Crystal record: Ti3B2O (C2/m)

Ti3B2O was modelled from Ti3C2O (C2/m; itself a constructed crystal) by replacing C by B.

How was it computed?
Structure relaxed by r2SCAN in our DFT code. Relaxed separately: the hybrid HSE12s (our DFT code), PBEsol (our DFT code) and the machine-learned potential MACE-MPA-0.

Computing times, on virtual CPUs of a shared AMD EPYC server
Method | k-points | One run
r2SCAN (our DFT code) | 8×8×7 | 73 s on 1 CPU
PBEsol (our DFT code) | 8×8×7 | 90 s on 1 CPU
TM (VASP) | 8×8×7 | not given
r2SCAN+D3(BJ)-ATM (our DFT code) | 8×8×7 | 48 s on 1 CPU
HSE12s (our DFT code) | 8×8×7 | 58 s on 8 CPUs
MACE-MPA-0 | n/a | under 1 s on 1 CPU
PBEsol+DMFT (w2dynamics) | 8×8×6 | not given
One run is the wall time to compute the 12-atom cell from scratch, at fixed geometry with those k-points, plus any analysis of its bands, orbitals and charges, which differs between methods. DMFT's k-points and times are for primitive cells, which can have fewer atoms, and one run covers its bands and all the iterations of its loop.

HSE12s tends to make a metal's bands too wide and its moments too large, so a GGA is often nearer to measurement. HSE12s is a refit of the screened hybrid HSE06, with more exact exchange of half the range. The density of states is a broadened average over interpolated bands, and can be 20% or more from the value at the Fermi level itself.

What does the calculation predict?
Property | r2SCAN | HSE12s | PBEsol | MACE-MPA-0
Formation energy (eV/atom) | −1.354 | n/a | −1.289 | −1.231
Volume per atom (Å³) | 10.78 | 10.57 | 10.52 | 10.84
Bulk modulus (GPa) | 202 | n/a | 208 | 221
Density of states within 0.4 eV of E_F (states/eV per atom) | 0.26 | 0.19 | 0.29 | n/a
Shear modulus (GPa) | 120 | n/a | 117 | 121
Debye temperature from elasticity (K) | 760 | n/a | 748 | 764
Highest phonon at Γ (cm⁻¹) | n/a | n/a | 686 | 574

It has no band gap in r2SCAN, and the states at the Fermi level are mainly Ti d and B p. It has none in HSE12s either. Dynamical mean-field theory (PBEsol+DMFT in w2dynamics; U = 4.6 eV and J = 0.57 eV on Ti d; a static U of 8 eV on O p) describes the paramagnet at 600 K. Such results depend on U and J, and some true Mott insulators stay metals. The paramagnet is a Fermi liquid. It has a mass enhancement of 1.1 and no large unscreened d moment.

What is known of its stability?
At 0 K, PBEsol finds no imaginary vibration at the zone centre.

Where are the atoms?
Monoclinic, C2/m (No. 12), with a = 5.396 Å, b = 9.355 Å, c = 5.432 Å, β = 109.4°
B 2a (0, 0, 0), 2d (0, 1/2, 1/2), 4g (0, 0.333, 0)
O 4h (0, 0.166, 1/2)
Ti 4i (0.246, 0, 0.750), 8j (0.248, 0.169, 0.251)